Relaxed structures from a DFT study of Cr on W's site beside a vacancy of Se in free-standing monolayer 2H-WSe2

They can include metastable forms and reference structures, such as a clean host or a free molecule. Learned potentials proposed many of the starting structures, and made any amorphous part.

A slab (CrSe71W35, charge +2, net moment 2 μB), relaxed in r2SCAN+rVV10:
107
Lattice="19.7951 0 0 -9.8975 17.143 0 0 0 19" pbc="T T F"
Se 3.296 1.921 7.821
Se 16.498 1.921 7.821
Se -1.678 4.812 7.802
Se 1.677 4.812 7.802
Se 9.897 13.297 7.842
Se -8.194 16.137 7.77
Se 8.195 16.138 7.771
Se -4.919 16.181 7.846
Se 4.919 16.181 7.846
Se 6.601 1.92 7.871
Se 9.897 1.912 7.882
Se 13.193 1.92 7.872
Se 4.954 4.769 7.883
Se 8.249 4.767 7.892
Se 11.546 4.767 7.892
Se 14.84 4.769 7.883
Se -3.31 7.629 7.881
Se 0 7.627 7.881
Se 3.309 7.629 7.881
Se 6.603 7.619 7.889
Se 9.897 7.613 7.891
Se 13.191 7.619 7.889
Se -4.945 10.466 7.88
Se -1.651 10.479 7.878
Se 1.65 10.479 7.878
Se 4.944 10.467 7.88
Se 8.243 10.46 7.88
Se 11.551 10.46 7.88
Se -6.581 13.301 7.854
Se -3.289 13.327 7.87
Se 0 13.332 7.876
Se 3.289 13.327 7.87
Se 6.581 13.302 7.855
Se -1.644 16.196 7.875
Se 1.644 16.196 7.875
Se -0.001 1.834 8.078
Cr 9.898 16.859 9.331
W 3.307 0.001 9.477
W 6.593 0.013 9.531
W 9.897 0.007 9.546
W 13.201 0.012 9.531
W 16.488 0.001 9.478
W 4.927 2.85 9.532
W 14.867 2.85 9.532
W -1.678 2.979 9.459
W 1.677 2.979 9.459
W -3.287 5.716 9.545
W 0 5.675 9.516
W 3.286 5.716 9.545
W -1.656 8.576 9.544
W 1.655 8.576 9.544
W -6.594 11.419 9.543
W -3.301 11.429 9.546
W 0 11.428 9.546
W 3.3 11.429 9.546
W 6.593 11.419 9.543
W 9.897 11.42 9.537
W -4.948 14.282 9.524
W -1.648 14.288 9.541
W 1.648 14.288 9.541
W 4.948 14.282 9.524
W 8.245 14.276 9.493
W 11.55 14.275 9.492
W 8.246 2.858 9.552
W 11.548 2.858 9.552
W 6.595 5.719 9.557
W 9.897 5.714 9.561
W 13.199 5.719 9.557
W 4.953 8.57 9.555
W 8.251 8.568 9.558
W 11.543 8.568 9.558
W 14.842 8.57 9.555
Se -8.293 16.252 11.091
Se 8.294 16.253 11.09
Se 3.2 1.907 11.155
Se 6.577 1.906 11.206
Se 9.897 1.904 11.22
Se 13.217 1.906 11.207
Se 16.594 1.907 11.155
Se -1.625 4.753 11.214
Se 1.624 4.753 11.214
Se 4.937 4.753 11.205
Se 8.243 4.759 11.224
Se 11.551 4.759 11.225
Se 14.857 4.753 11.206
Se -3.297 7.619 11.216
Se 0 7.599 11.19
Se 3.296 7.619 11.216
Se 6.599 7.621 11.228
Se 9.897 7.617 11.23
Se 13.195 7.621 11.228
Se -4.948 10.48 11.219
Se -1.65 10.478 11.214
Se 1.649 10.478 11.215
Se 4.947 10.48 11.219
Se 8.248 10.482 11.215
Se 11.546 10.482 11.215
Se -6.61 13.345 11.189
Se -3.304 13.341 11.205
Se 0 13.337 11.211
Se 3.304 13.341 11.206
Se 6.609 13.346 11.189
Se 9.898 13.349 11.176
Se -4.966 16.199 11.176
Se -1.658 16.197 11.205
Se 1.658 16.197 11.205
Se 4.965 16.199 11.177

A slab (CrSe71W35, charge +2, net moment 4 μB), relaxed in r2SCAN+rVV10:
107
Lattice="19.7951 0 0 -9.8975 17.143 0 0 0 19" pbc="T T F"
Se 3.29 1.918 7.831
Se 16.504 1.917 7.831
Se -1.67 4.813 7.787
Se 1.67 4.812 7.788
Se 9.897 13.296 7.839
Se -8.193 16.136 7.764
Se 8.193 16.137 7.767
Se -4.917 16.183 7.842
Se 4.916 16.182 7.842
Se 6.597 1.919 7.873
Se 9.897 1.916 7.887
Se 13.197 1.919 7.874
Se 4.951 4.77 7.884
Se 8.249 4.764 7.9
Se 11.545 4.764 7.9
Se 14.843 4.77 7.884
Se -3.311 7.628 7.882
Se 0 7.639 7.875
Se 3.311 7.628 7.882
Se 6.601 7.617 7.892
Se 9.897 7.613 7.896
Se 13.194 7.616 7.892
Se -4.945 10.469 7.881
Se -1.65 10.484 7.878
Se 1.649 10.484 7.878
Se 4.944 10.469 7.881
Se 8.244 10.457 7.884
Se 11.55 10.457 7.884
Se -6.581 13.302 7.858
Se -3.292 13.329 7.874
Se 0 13.338 7.877
Se 3.292 13.328 7.874
Se 6.58 13.302 7.858
Se -1.643 16.197 7.882
Se 1.642 16.197 7.882
Se -0.001 1.817 8.036
Cr 9.9 16.848 9.324
W -1.643 2.991 9.446
W 1.642 2.99 9.446
W 6.589 0.013 9.534
W 13.205 0.012 9.535
W 4.926 2.853 9.532
W 14.868 2.853 9.532
W -3.273 5.708 9.541
W 0 5.683 9.504
W 3.273 5.708 9.54
W -1.658 8.579 9.542
W 1.657 8.579 9.542
W -3.299 11.429 9.548
W 0 11.435 9.547
W 3.299 11.428 9.548
W 6.594 11.418 9.546
W 9.897 11.424 9.539
W 13.201 11.418 9.546
W -4.95 14.29 9.526
W -1.649 14.286 9.545
W 1.649 14.286 9.545
W 4.949 14.29 9.527
W 8.25 14.275 9.492
W 11.545 14.275 9.491
W -6.589 17.132 9.477
W 6.587 17.131 9.478
W 9.897 0.013 9.552
W 8.242 2.853 9.558
W 11.553 2.853 9.558
W 6.592 5.717 9.561
W 9.897 5.717 9.568
W 13.203 5.716 9.562
W 4.952 8.574 9.557
W 8.248 8.564 9.562
W 11.547 8.564 9.562
W 14.843 8.574 9.557
Se 3.18 1.911 11.14
Se 16.615 1.911 11.14
Se -8.301 16.257 11.091
Se 8.302 16.256 11.09
Se 6.567 1.905 11.212
Se 9.897 1.907 11.228
Se 13.227 1.905 11.213
Se -1.605 4.749 11.213
Se 1.605 4.749 11.212
Se 4.926 4.753 11.206
Se 8.241 4.757 11.229
Se 11.553 4.757 11.229
Se 14.868 4.753 11.206
Se -3.293 7.614 11.212
Se 0 7.604 11.183
Se 3.292 7.614 11.212
Se 6.593 7.619 11.231
Se 9.897 7.619 11.236
Se 13.201 7.618 11.232
Se -4.947 10.482 11.222
Se -1.648 10.478 11.215
Se 1.647 10.478 11.215
Se 4.946 10.482 11.222
Se 8.249 10.481 11.217
Se 11.545 10.481 11.217
Se -6.612 13.348 11.189
Se -3.309 13.342 11.207
Se 0 13.339 11.216
Se 3.308 13.342 11.208
Se 6.612 13.348 11.189
Se 9.898 13.351 11.178
Se -4.968 16.202 11.183
Se -1.659 16.197 11.207
Se 1.658 16.197 11.208
Se 4.967 16.201 11.185

A slab (CrSe71W35, charge +2, net moment 6 μB), relaxed in r2SCAN+rVV10:
107
Lattice="19.7951 0 0 -9.8975 17.143 0 0 0 19" pbc="T T F"
Se 3.31 1.9 7.825
Se 16.482 1.902 7.826
Se -1.67 4.822 7.793
Se 1.668 4.824 7.791
Se 9.897 13.309 7.834
Se -8.154 16.124 7.772
Se 8.155 16.128 7.775
Se -4.892 16.171 7.831
Se 4.892 16.172 7.832
Se 6.603 1.916 7.864
Se 9.897 1.915 7.879
Se 13.191 1.917 7.866
Se 4.952 4.774 7.876
Se 8.251 4.766 7.887
Se 11.543 4.766 7.888
Se 14.841 4.775 7.877
Se -3.31 7.63 7.882
Se -0.001 7.637 7.884
Se 3.309 7.631 7.881
Se 6.597 7.618 7.883
Se 9.897 7.618 7.89
Se 13.197 7.618 7.884
Se -4.942 10.468 7.881
Se -1.646 10.478 7.878
Se 1.645 10.479 7.878
Se 4.942 10.469 7.881
Se 8.247 10.462 7.882
Se 11.547 10.461 7.882
Se -6.568 13.293 7.852
Se -3.286 13.32 7.873
Se 0 13.333 7.877
Se 3.287 13.321 7.874
Se 6.569 13.295 7.854
Se -1.636 16.191 7.873
Se 1.636 16.192 7.874
Se -0.002 1.814 8.093
Cr 9.9 16.798 9.325
W -1.688 2.995 9.449
W 1.684 2.998 9.447
W 6.603 0.006 9.528
W 9.897 0.011 9.545
W 13.192 0.006 9.53
W 4.935 2.857 9.523
W 8.242 2.856 9.547
W 11.551 2.856 9.548
W 14.857 2.859 9.525
W -3.279 5.714 9.542
W -0.001 5.692 9.519
W 3.278 5.715 9.54
W -1.659 8.578 9.547
W 1.659 8.578 9.546
W -3.293 11.422 9.549
W 0 11.432 9.549
W 3.293 11.422 9.549
W 6.594 11.417 9.544
W 9.897 11.441 9.537
W 13.201 11.416 9.544
W -8.231 14.255 9.492
W -4.941 14.289 9.525
W -1.648 14.284 9.543
W 1.648 14.285 9.543
W 4.941 14.29 9.526
W 8.232 14.257 9.493
W -6.538 17.121 9.477
W 6.536 17.124 9.478
W 6.597 5.718 9.551
W 9.896 5.718 9.557
W 13.196 5.718 9.553
W 4.953 8.573 9.554
W 8.241 8.565 9.556
W 11.552 8.565 9.556
W 14.842 8.572 9.555
Se 3.213 1.901 11.14
Se 16.578 1.902 11.144
Se -8.26 16.243 11.083
Se 8.262 16.247 11.083
Se 6.576 1.906 11.202
Se 9.896 1.91 11.217
Se 13.217 1.907 11.203
Se -1.623 4.754 11.22
Se 1.622 4.753 11.22
Se 4.934 4.755 11.199
Se 8.244 4.758 11.22
Se 11.548 4.759 11.221
Se 14.859 4.756 11.201
Se -3.299 7.615 11.216
Se 0 7.608 11.193
Se 3.298 7.614 11.215
Se 6.594 7.616 11.227
Se 9.897 7.621 11.225
Se 13.2 7.616 11.228
Se -4.946 10.479 11.22
Se -1.646 10.476 11.22
Se 1.646 10.476 11.22
Se 4.946 10.479 11.22
Se 8.252 10.481 11.212
Se 11.542 10.481 11.212
Se -6.598 13.339 11.192
Se -3.303 13.336 11.207
Se 0 13.34 11.215
Se 3.302 13.336 11.207
Se 6.599 13.341 11.193
Se 9.898 13.362 11.182
Se -4.938 16.193 11.19
Se -1.651 16.196 11.205
Se 1.65 16.197 11.206
Se 4.939 16.194 11.192

A slab (CrSe71W35), relaxed in r2SCAN+rVV10:
107
Lattice="19.7951 0 0 -9.8975 17.143 0 0 0 19" pbc="T T F"
Se -0.001 1.839 7.8
Se 3.283 1.925 7.806
Se 16.511 1.924 7.808
Se -1.661 4.757 7.795
Se 1.66 4.758 7.794
Se 0 7.622 7.845
Se -6.593 13.325 7.841
Se 6.592 13.325 7.842
Se 9.897 13.322 7.837
Se -8.26 16.183 7.795
Se -4.946 16.191 7.84
Se 4.946 16.191 7.842
Se 8.259 16.183 7.796
Se 6.593 1.912 7.863
Se 9.898 1.91 7.877
Se 13.202 1.912 7.865
Se 4.949 4.763 7.86
Se 8.248 4.762 7.878
Se 11.547 4.761 7.879
Se 14.846 4.762 7.862
Se -3.304 7.615 7.857
Se 3.303 7.615 7.857
Se 6.599 7.616 7.873
Se 9.897 7.615 7.879
Se 13.195 7.616 7.874
Se -4.95 10.472 7.866
Se -1.651 10.477 7.859
Se 1.651 10.477 7.859
Se 4.949 10.472 7.866
Se 8.246 10.469 7.866
Se 11.548 10.469 7.866
Se -3.297 13.332 7.859
Se 0 13.336 7.864
Se 3.297 13.333 7.86
Se -1.649 16.195 7.865
Se 1.649 16.196 7.866
Cr 9.898 17.102 9.349
W -1.589 2.865 9.425
W 1.588 2.865 9.423
W 3.274 0.017 9.471
W 6.587 0.004 9.52
W 9.897 0.001 9.534
W 13.208 0.004 9.522
W 16.52 0.017 9.473
W 4.919 2.854 9.515
W 8.238 2.856 9.539
W 11.556 2.856 9.54
W 14.875 2.854 9.517
W -3.281 5.699 9.514
W 0 5.68 9.475
W 3.28 5.699 9.512
W 6.59 5.712 9.537
W 9.897 5.712 9.545
W 13.204 5.711 9.538
W -4.945 8.566 9.532
W -1.65 8.564 9.517
W 1.65 8.564 9.517
W 4.944 8.566 9.532
W 8.246 8.571 9.539
W 11.549 8.571 9.539
W -6.6 11.434 9.526
W -3.3 11.429 9.526
W 0 11.426 9.525
W 3.299 11.429 9.527
W 6.599 11.434 9.526
W 9.897 11.432 9.522
W -8.249 14.295 9.486
W -4.958 14.289 9.511
W -1.653 14.288 9.527
W 1.652 14.288 9.527
W 4.957 14.289 9.513
W 8.249 14.296 9.487
Se 3.188 1.907 11.13
Se 16.607 1.907 11.132
Se 1.6 4.698 11.149
Se -8.338 16.283 11.073
Se 8.339 16.283 11.073
Se 6.565 1.903 11.189
Se 9.897 1.904 11.201
Se 13.229 1.903 11.19
Se -1.6 4.698 11.15
Se 4.923 4.751 11.185
Se 8.239 4.758 11.205
Se 11.555 4.758 11.206
Se 14.871 4.751 11.187
Se -3.285 7.6 11.186
Se 0 7.584 11.162
Se 3.285 7.6 11.185
Se 6.591 7.617 11.202
Se 9.897 7.621 11.206
Se 13.203 7.618 11.202
Se -4.949 10.479 11.192
Se -1.649 10.468 11.187
Se 1.648 10.468 11.187
Se 4.949 10.479 11.192
Se 8.249 10.487 11.194
Se 11.546 10.487 11.194
Se -3.31 13.34 11.186
Se 0 13.333 11.19
Se 3.31 13.34 11.186
Se -6.616 13.359 11.177
Se 6.616 13.359 11.178
Se 9.898 13.363 11.163
Se -4.989 16.206 11.162
Se -1.662 16.194 11.191
Se 1.661 16.194 11.192
Se 4.989 16.206 11.164

A slab (CrSe71W35, net moment 2 μB), relaxed in r2SCAN+rVV10:
107
Lattice="19.7951 0 0 -9.8975 17.143 0 0 0 19" pbc="T T F"
Se 6.57 1.902 7.79
Se 9.898 1.904 7.781
Se 13.225 1.902 7.792
Se -1.603 4.724 7.814
Se 1.602 4.725 7.813
Se 4.927 4.752 7.794
Se 8.241 4.759 7.772
Se 11.555 4.759 7.773
Se 14.867 4.751 7.796
Se -3.287 7.608 7.79
Se 0 7.594 7.818
Se 3.287 7.608 7.789
Se 6.592 7.62 7.773
Se 9.897 7.621 7.772
Se 13.203 7.62 7.774
Se -4.946 10.48 7.787
Se -1.648 10.473 7.791
Se 1.647 10.473 7.791
Se 4.946 10.48 7.787
Se 8.249 10.488 7.786
Se 11.546 10.487 7.786
Se -3.307 13.342 7.797
Se 0 13.336 7.793
Se 3.307 13.342 7.798
Se -6.608 13.351 7.807
Se 6.608 13.351 7.808
Se 9.897 13.364 7.833
Se -4.98 16.206 7.828
Se -1.66 16.195 7.792
Se 1.66 16.195 7.793
Se 4.98 16.206 7.83
Se 3.189 1.915 7.854
Se 16.604 1.915 7.856
Se -8.308 16.261 7.916
Se 8.306 16.261 7.917
W 9.897 0.003 9.45
W 8.239 2.858 9.441
W 11.555 2.858 9.443
W 6.594 5.717 9.439
W 9.897 5.713 9.433
W 13.2 5.717 9.441
W -4.946 8.567 9.446
W 4.946 8.567 9.445
W 8.245 8.571 9.439
W 11.549 8.571 9.439
W 3.295 0.017 9.526
W 6.594 0.007 9.465
W 13.2 0.007 9.467
W 16.499 0.017 9.528
W 4.93 2.855 9.468
W 14.864 2.855 9.471
W -3.279 5.71 9.462
W 0 5.689 9.5
W 3.278 5.71 9.46
W -1.653 8.572 9.462
W 1.652 8.572 9.462
W -6.596 11.427 9.456
W -3.296 11.429 9.455
W 0 11.428 9.456
W 3.296 11.429 9.455
W 6.595 11.427 9.456
W 9.897 11.426 9.462
W -8.23 14.281 9.507
W -4.952 14.284 9.475
W -1.651 14.29 9.457
W 1.65 14.29 9.458
W 4.952 14.284 9.476
W 8.23 14.281 9.508
W -1.622 2.923 9.561
W 1.622 2.924 9.559
Cr 9.898 16.899 9.67
Se 0 1.793 11.014
Se 6.599 1.916 11.123
Se 9.897 1.914 11.105
Se 13.194 1.916 11.125
Se 4.954 4.768 11.114
Se 8.248 4.766 11.1
Se 11.546 4.766 11.101
Se 14.841 4.769 11.116
Se -3.306 7.622 11.121
Se 0 7.631 11.133
Se 3.306 7.622 11.12
Se 6.6 7.618 11.106
Se 9.897 7.615 11.099
Se 13.195 7.618 11.107
Se -4.945 10.468 11.114
Se -1.65 10.479 11.123
Se 1.649 10.479 11.123
Se 4.945 10.467 11.114
Se 8.245 10.464 11.115
Se 11.55 10.464 11.116
Se -6.579 13.306 11.147
Se -3.291 13.33 11.126
Se -0.001 13.335 11.12
Se 3.291 13.329 11.127
Se 6.579 13.305 11.148
Se 9.898 13.311 11.148
Se -4.928 16.186 11.149
Se -1.645 16.196 11.121
Se 1.643 16.196 11.122
Se 3.301 1.929 11.175
Se 16.494 1.928 11.177
Se -1.669 4.786 11.194
Se 1.669 4.786 11.193
Se -8.206 16.14 11.227
Se 8.206 16.14 11.228
Se 4.927 16.186 11.152

A slab (CrSe71W35, net moment 4 μB), relaxed in r2SCAN+rVV10:
107
Lattice="19.7951 0 0 -9.8975 17.143 0 0 0 19" pbc="T T F"
Se 3.302 1.918 7.846
Se 16.48 1.918 7.846
Se -1.67 4.81 7.813
Se 1.663 4.794 7.826
Se -8.153 16.116 7.754
Se 8.183 16.15 7.796
Se 4.903 16.175 7.847
Se 6.6 1.917 7.888
Se 9.894 1.914 7.906
Se 13.188 1.92 7.889
Se 4.951 4.769 7.901
Se 8.246 4.767 7.914
Se 11.544 4.768 7.915
Se 14.84 4.776 7.898
Se -3.305 7.628 7.902
Se 0.002 7.634 7.892
Se 3.305 7.625 7.899
Se 6.599 7.619 7.911
Se 9.896 7.615 7.916
Se 13.194 7.62 7.911
Se -4.94 10.465 7.901
Se -1.646 10.48 7.897
Se 1.651 10.481 7.897
Se 4.946 10.469 7.903
Se 8.244 10.464 7.904
Se 11.552 10.461 7.902
Se -6.569 13.294 7.869
Se -3.284 13.324 7.891
Se 0.003 13.333 7.896
Se 3.292 13.327 7.893
Se 6.585 13.309 7.877
Se 9.901 13.303 7.86
Se -4.907 16.178 7.857
Se -1.64 16.193 7.893
Se 1.64 16.195 7.895
Se -0.013 1.766 8.069
Cr 9.963 16.786 9.335
W 6.6 0.005 9.547
W 13.199 0.006 9.547
W 1.631 2.938 9.46
W 4.932 2.854 9.543
W 14.855 2.864 9.542
W -1.651 2.974 9.454
W -0.001 5.694 9.527
W -8.229 14.265 9.504
W -4.941 14.283 9.54
W 4.948 14.293 9.542
W 8.25 14.281 9.51
W -6.572 17.141 9.484
W 6.543 17.14 9.489
W 9.896 0.006 9.565
W 8.239 2.858 9.572
W 11.548 2.858 9.571
W -3.28 5.713 9.559
W 3.275 5.713 9.558
W 6.592 5.718 9.576
W 9.895 5.715 9.582
W 13.201 5.719 9.575
W -4.948 8.57 9.574
W -1.651 8.576 9.561
W 1.654 8.576 9.56
W 4.947 8.57 9.574
W 8.246 8.57 9.578
W 11.547 8.569 9.578
W -6.587 11.418 9.561
W -3.294 11.427 9.564
W 0.002 11.43 9.564
W 3.299 11.428 9.565
W 6.593 11.425 9.563
W 9.899 11.427 9.555
W -1.645 14.288 9.56
W 1.649 14.288 9.56
Se 16.591 1.911 11.15
Se -8.27 16.239 11.113
Se 8.288 16.283 11.091
Se 3.193 1.907 11.158
Se 6.57 1.903 11.222
Se 9.894 1.905 11.235
Se 13.219 1.907 11.221
Se -1.611 4.743 11.224
Se 1.609 4.73 11.214
Se 4.926 4.749 11.219
Se 8.238 4.759 11.242
Se 11.551 4.76 11.241
Se 14.864 4.756 11.222
Se -3.29 7.613 11.229
Se 0.002 7.601 11.205
Se 3.289 7.61 11.23
Se 6.592 7.619 11.244
Se 9.896 7.62 11.246
Se 13.2 7.62 11.244
Se -4.942 10.478 11.235
Se -1.645 10.476 11.231
Se 1.65 10.476 11.23
Se 4.947 10.481 11.235
Se 8.249 10.487 11.231
Se 11.548 10.484 11.23
Se -6.6 13.343 11.205
Se -3.301 13.34 11.22
Se 0.002 13.337 11.228
Se 3.307 13.342 11.22
Se 6.614 13.357 11.205
Se 9.905 13.359 11.19
Se -4.961 16.2 11.192
Se -1.656 16.195 11.223
Se 1.656 16.198 11.221
Se 4.955 16.199 11.204

A slab (CrSe71W35, charge +1, net moment 1 μB), relaxed in r2SCAN+rVV10:
107
Lattice="19.7951 0 0 -9.8975 17.143 0 0 0 19" pbc="T T F"
Se 3.304 1.92 7.814
Se 16.49 1.92 7.816
Se -1.677 4.8 7.809
Se 1.676 4.8 7.808
Se 9.897 13.31 7.85
Se -8.204 16.138 7.778
Se 8.203 16.139 7.78
Se -4.924 16.182 7.846
Se 4.923 16.182 7.848
Se 6.601 1.918 7.868
Se 9.898 1.913 7.881
Se 13.194 1.918 7.87
Se 4.953 4.771 7.879
Se 8.249 4.768 7.887
Se 11.545 4.768 7.888
Se 14.841 4.77 7.881
Se -3.309 7.627 7.878
Se -0.001 7.624 7.878
Se 3.308 7.627 7.877
Se 6.601 7.62 7.885
Se 9.897 7.617 7.89
Se 13.193 7.62 7.887
Se -4.946 10.468 7.88
Se -1.649 10.476 7.876
Se 1.649 10.476 7.876
Se 4.946 10.469 7.88
Se 8.246 10.465 7.878
Se 11.549 10.465 7.879
Se -6.58 13.304 7.851
Se -3.291 13.326 7.869
Se 0 13.333 7.875
Se 3.291 13.326 7.87
Se 6.58 13.304 7.852
Se -1.643 16.194 7.871
Se 1.643 16.194 7.872
Se -0.001 1.831 8.061
Cr 9.898 16.892 9.344
W 3.302 0.009 9.475
W 6.597 0.009 9.527
W 9.897 0.006 9.542
W 13.198 0.009 9.529
W 16.492 0.009 9.477
W -1.678 2.95 9.455
W 1.677 2.949 9.453
W 4.931 2.853 9.527
W 8.243 2.859 9.547
W 11.551 2.859 9.548
W 14.863 2.853 9.53
W -3.287 5.717 9.542
W 0 5.68 9.515
W 3.286 5.717 9.54
W -1.656 8.571 9.541
W 1.655 8.571 9.541
W -6.597 11.424 9.541
W -3.298 11.427 9.543
W 0 11.428 9.542
W 3.297 11.427 9.543
W 6.596 11.424 9.541
W 9.897 11.426 9.536
W -8.232 14.278 9.495
W -4.951 14.281 9.522
W -1.65 14.288 9.538
W 1.65 14.288 9.538
W 4.95 14.281 9.523
W 8.232 14.278 9.496
W 6.597 5.718 9.551
W 9.897 5.715 9.556
W 13.198 5.718 9.553
W 4.95 8.57 9.55
W 8.247 8.571 9.553
W 11.547 8.571 9.554
W 14.844 8.57 9.552
Se -8.293 16.252 11.092
Se 8.294 16.252 11.092
Se 3.214 1.905 11.153
Se 6.578 1.905 11.2
Se 9.897 1.906 11.212
Se 13.216 1.905 11.202
Se 16.581 1.905 11.156
Se -1.624 4.741 11.202
Se 1.624 4.74 11.2
Se 4.937 4.754 11.2
Se 8.244 4.76 11.218
Se 11.55 4.76 11.219
Se 14.857 4.755 11.203
Se -3.296 7.617 11.213
Se 0 7.597 11.188
Se 3.295 7.616 11.211
Se 6.597 7.62 11.221
Se 9.897 7.62 11.222
Se 13.197 7.62 11.222
Se -4.948 10.481 11.213
Se -1.648 10.475 11.21
Se 1.648 10.475 11.209
Se 4.948 10.48 11.212
Se 8.25 10.484 11.211
Se 11.545 10.484 11.211
Se -6.605 13.346 11.191
Se -3.305 13.341 11.2
Se 0 13.337 11.205
Se 3.304 13.34 11.201
Se 6.605 13.345 11.192
Se 9.898 13.358 11.173
Se -4.969 16.202 11.169
Se -1.657 16.196 11.201
Se 1.656 16.196 11.202
Se 4.968 16.201 11.171

A slab (CrSe71W35, charge +1, net moment 3 μB), relaxed in r2SCAN+rVV10:
107
Lattice="19.7951 0 0 -9.8975 17.143 0 0 0 19" pbc="T T F"
Se 3.29 1.923 7.838
Se 16.502 1.929 7.84
Se -1.672 4.802 7.805
Se 1.668 4.811 7.796
Se 9.896 13.294 7.845
Se -8.193 16.136 7.772
Se 8.191 16.135 7.761
Se -4.916 16.18 7.846
Se 6.599 1.919 7.879
Se 9.897 1.914 7.898
Se 13.194 1.918 7.88
Se 4.953 4.768 7.89
Se 8.247 4.765 7.907
Se 11.546 4.765 7.906
Se 14.839 4.768 7.892
Se -3.309 7.626 7.887
Se -0.002 7.637 7.876
Se 3.307 7.627 7.888
Se 6.601 7.617 7.899
Se 9.896 7.61 7.905
Se 13.192 7.617 7.9
Se -4.945 10.465 7.889
Se -1.651 10.483 7.883
Se 1.65 10.483 7.882
Se 4.944 10.467 7.89
Se 8.242 10.457 7.89
Se 11.55 10.457 7.89
Se -6.581 13.301 7.861
Se -3.291 13.329 7.879
Se 0 13.336 7.885
Se 3.29 13.33 7.879
Se 6.58 13.303 7.862
Se -1.644 16.197 7.886
Se 1.643 16.197 7.886
Se 4.92 16.184 7.85
Se 0.001 1.798 8.012
Cr 9.883 16.856 9.319
W -1.618 2.961 9.448
W 1.617 2.976 9.44
W 6.589 0.011 9.539
W 13.203 0.01 9.54
W 16.494 0 9.477
W 4.928 2.853 9.535
W 14.862 2.854 9.537
W -3.279 5.712 9.548
W 0 5.687 9.508
W 3.275 5.708 9.546
W -1.657 8.577 9.545
W 1.653 8.578 9.545
W 9.896 11.422 9.544
W -4.95 14.288 9.53
W -1.65 14.289 9.549
W 1.649 14.29 9.55
W 4.949 14.287 9.531
W 8.249 14.278 9.494
W 11.545 14.274 9.494
W -6.587 17.135 9.478
W 9.897 0.006 9.557
W 8.24 2.855 9.564
W 11.554 2.857 9.565
W 6.591 5.718 9.567
W 9.897 5.712 9.574
W 13.201 5.718 9.568
W 4.95 8.569 9.563
W 8.247 8.566 9.568
W 11.545 8.567 9.568
W 14.845 8.568 9.563
W -6.594 11.42 9.55
W -3.3 11.429 9.552
W 0 11.43 9.551
W 3.298 11.43 9.553
W 6.593 11.421 9.551
Se 3.169 1.916 11.137
Se 16.616 1.918 11.143
Se -8.303 16.262 11.082
Se 8.305 16.262 11.091
Se 6.566 1.904 11.216
Se 9.897 1.904 11.229
Se 13.225 1.903 11.218
Se -1.605 4.742 11.205
Se 1.601 4.743 11.208
Se 4.925 4.749 11.211
Se 8.238 4.758 11.234
Se 11.554 4.758 11.235
Se 14.866 4.75 11.212
Se -3.29 7.613 11.219
Se -0.002 7.6 11.188
Se 3.288 7.611 11.216
Se 6.593 7.619 11.236
Se 9.896 7.618 11.239
Se 13.2 7.62 11.236
Se -4.947 10.479 11.224
Se -1.65 10.477 11.217
Se 1.648 10.477 11.218
Se 4.945 10.48 11.224
Se 8.247 10.482 11.222
Se 11.546 10.483 11.221
Se -6.613 13.349 11.192
Se -3.308 13.342 11.21
Se 0 13.337 11.217
Se 3.307 13.343 11.211
Se 6.613 13.351 11.192
Se 9.896 13.352 11.179
Se -4.97 16.201 11.185
Se -1.661 16.197 11.213
Se 1.66 16.197 11.214
Se 4.974 16.205 11.182
